Relaxed crystal structures

MgSiTeO6 (P42nm), relaxed in HSE06:
{"group": "P4_2nm", "cell": {"a": 4.468, "c": 8.669}, "sites": [["Te", "2a", 0, 0, 0], ["Mg", "2a", 0, 0, 0.3336], ["Si", "2a", 0, 0, 0.663], ["O", "4c", 0.305, 0.305, 0.0145], ["O", "4c", 0.3178, 0.3178, 0.3226], ["O", "4c", 0.2887, 0.2887, 0.6571]]}

MgSiTeO6 (P312), relaxed in HSE06:
{"group": "P312", "cell": {"a": 4.836, "c": 4.555}, "sites": [["Mg", "1a", 0, 0, 0], ["Si", "1d", "1/3", "2/3", 0.5], ["Te", "1f", "2/3", "1/3", 0.5], ["O", "6l", 0.3523, -0.0182, 0.2782]]}

MgGeTeO6 (P42nm), relaxed in HSE06:
{"group": "P4_2nm", "cell": {"a": 4.55, "c": 8.896}, "sites": [["Te", "2a", 0, 0, 0], ["Mg", "2a", 0, 0, 0.3337], ["Ge", "2a", 0, 0, 0.6637], ["O", "4c", 0.2999, 0.2999, 0.0085], ["O", "4c", 0.3148, 0.3148, 0.3305], ["O", "4c", 0.2975, 0.2975, 0.6569]]}

MgMnTeO6 (P42nm), relaxed in HSE06:
{"group": "P4_2nm", "cell": {"a": 4.54, "c": 8.909}, "sites": [["Te", "2a", 0, 0, 0], ["Mg", "2a", 0, 0, 0.3335], ["Mn", "2a", 0, 0, 0.6631], ["O", "4c", 0.2998, 0.2998, 0.0072], ["O", "4c", 0.3158, 0.3158, 0.3298], ["O", "4c", 0.2972, 0.2972, 0.6569]]}

ScAlTeO6 (P312), relaxed in HSE06:
{"group": "P312", "cell": {"a": 4.944, "c": 4.584}, "sites": [["Sc", "1a", 0, 0, 0], ["Al", "1d", "1/3", "2/3", 0.5], ["Te", "1f", "2/3", "1/3", 0.5], ["O", "6l", 0.3532, -0.0012, 0.2735]]}

MgMnTeO6 (P-31c), relaxed in HSE06:
{"group": "P-31c", "cell": {"a": 4.951, "c": 9.096}, "sites": [["Mg", "2b", 0, 0, 0], ["Mn", "2c", "1/3", "2/3", 0.25], ["Te", "2d", "2/3", "1/3", 0.25], ["O", "12i", 0.0042, 0.3592, 0.1364]]}

MgMnTeO6 (P312), relaxed in HSE06:
{"group": "P312", "cell": {"a": 4.951, "c": 4.552}, "sites": [["Mg", "1a", 0, 0, 0], ["Mn", "1d", "1/3", "2/3", 0.5], ["Te", "1f", "2/3", "1/3", 0.5], ["O", "6l", 0.3552, -0.004, 0.2729]]}

GaAlTeO6 (P-31c), relaxed in HSE06:
{"group": "P-31c", "cell": {"a": 4.889, "c": 8.635}, "sites": [["Ga", "2b", 0, 0, 0], ["Al", "2c", "1/3", "2/3", 0.25], ["Te", "2d", "2/3", "1/3", 0.25], ["O", "12i", 0.0026, 0.346, 0.1312]]}

GaAlTeO6 (P-421m), relaxed in HSE06:
{"group": "P-42_1m", "cell": {"a": 4.501, "c": 8.838}, "sites": [["Te", "2c", 0, 0.5, 0.2551], ["Al", "2c", 0, 0.5, 0.5835], ["Ga", "2c", 0, 0.5, 0.9136], ["O", "4e", 0.3028, 0.8028, 0.2572], ["O", "4e", 0.305, 0.805, 0.581], ["O", "4e", 0.3072, 0.8072, 0.9107]]}

GaAlTeO6 (Cmmm), relaxed in HSE06:
{"group": "Cmmm", "cell": {"a": 6.365, "b": 6.372, "c": 8.832}, "sites": [["Te", "2a", 0, 0, 0], ["Te", "2c", 0.5, 0, 0.5], ["Al", "4k", 0, 0, 0.3371], ["Ga", "4l", 0, 0.5, 0.1671], ["O", "4g", 0.3007, 0, 0], ["O", "8o", 0.302, 0, 0.3383], ["O", "4j", 0, 0.1952, 0.5], ["O", "8n", 0, 0.1901, 0.168]]}
